Relaxed point defects in MgHfGe3O9 (R-3)

Each is one defect in a periodic cell, named by the atoms that it adds and removes. Nearby atoms may have rearranged, and its site needn't be the most stable one. Unless it was free, the lattice is the bulk crystal's, which may come from another functional.

One O vacancy (Ge24Hf8Mg8O71), relaxed in r2SCAN:
111
Lattice="9.7888 0 0 -4.8944 8.4773 0 4.8944 -2.8258 13.6569" pbc="T T T"
Ge 2.441 1.287 0.026
Ge 0.019 2.822 0.019
Ge 4.873 2.817 0.006
Ge 4.912 5.655 0.004
Ge -2.459 7.195 0.048
O 6.641 0.003 1.039
O 8.934 1.477 1.037
O 6.481 2.742 1.033
O -0.723 4.24 1.044
O 4.17 4.243 1.043
O 1.581 5.731 1.034
O 4.044 6.996 1.038
O 4.057 1.467 1.051
O 1.582 2.714 1.059
O 6.468 5.755 1.057
O -0.83 7.005 1.053
Hf 2.433 4.231 2.238
Hf 7.325 4.248 2.236
Hf 4.922 -0.001 2.256
Hf 9.621 0.001 2.342
O 3.163 -0.024 3.451
O 8.044 -0.019 3.512
O 0.804 1.461 3.483
O 5.711 1.49 3.519
O 3.304 2.786 3.498
O 8.196 2.777 3.502
O 0.738 4.211 3.502
O 5.632 4.214 3.502
O -1.638 5.725 3.493
O 3.252 5.732 3.507
O 0.872 7.017 3.525
O 5.739 7.044 3.483
Ge 2.433 1.409 4.408
Ge -0.023 5.645 4.425
Ge 4.878 5.654 4.417
Ge 7.309 1.445 4.462
Ge -0.015 2.829 4.615
Ge 4.871 2.835 4.623
Ge -2.459 7.07 4.603
Ge 2.415 7.039 4.667
O 1.81 0.054 5.582
O 6.703 0.056 5.609
O 3.923 1.544 5.587
O 8.82 1.545 5.594
O 1.568 2.628 5.583
O 6.456 2.649 5.617
O -0.646 4.29 5.593
O 4.25 4.3 5.598
O 1.468 5.77 5.621
O 6.368 5.798 5.581
O -0.876 6.882 5.583
O 4.018 6.885 5.595
Mg 4.879 0.001 6.457
Mg 9.786 0.003 6.46
Mg 2.438 4.222 6.459
Mg 7.333 4.255 6.452
Mg 2.446 1.411 7.215
Mg 7.339 1.413 7.242
Mg 0.008 5.649 7.226
Mg 4.893 5.652 7.221
O 7.976 5.596 8.044
O 5.763 -1.216 8.062
O 10.66 -1.218 8.055
O 3.409 -0.132 8.056
O 8.304 -0.134 8.064
O 5.52 1.36 8.068
O 10.419 1.36 8.064
O 3.312 3.012 8.06
O 8.212 3.013 8.06
O 0.963 4.094 8.061
O 5.857 4.101 8.058
O 3.076 5.597 8.06
Ge 7.349 -1.413 9.042
Ge 12.246 -1.412 9.03
Ge 4.9 2.827 9.044
Ge 9.793 2.824 9.045
Ge 4.897 0.002 9.243
Ge 9.8 0 9.243
Ge 2.454 4.239 9.24
Ge 7.352 4.233 9.23
O 8.929 -1.368 10.149
O 4.083 4.163 10.147
O 1.689 5.679 10.145
O 6.622 5.682 10.135
O 4.025 -1.368 10.151
O 6.52 -0.072 10.167
O 11.423 -0.062 10.161
O 4.146 1.441 10.167
O 9.041 1.438 10.166
O 1.58 2.872 10.167
O 6.481 2.862 10.161
O 8.97 4.165 10.153
Hf 2.459 1.436 11.423
Hf 7.353 1.391 11.423
Hf 0.003 5.651 11.402
Hf 4.931 5.651 11.391
O 3.23 5.648 12.48
O 5.735 -1.358 12.638
O 10.655 -1.322 12.627
O 3.324 -0.074 12.638
O 5.615 1.408 12.637
O 10.508 1.41 12.636
O 8.211 2.903 12.638
O 5.766 4.15 12.627
O 0.843 4.186 12.636
O 8.053 5.648 12.621
O 8.177 -0.107 12.664
O 3.276 2.937 12.666
Ge 12.236 -1.407 13.639
Ge 4.871 2.834 13.65
Ge 7.341 4.232 13.652
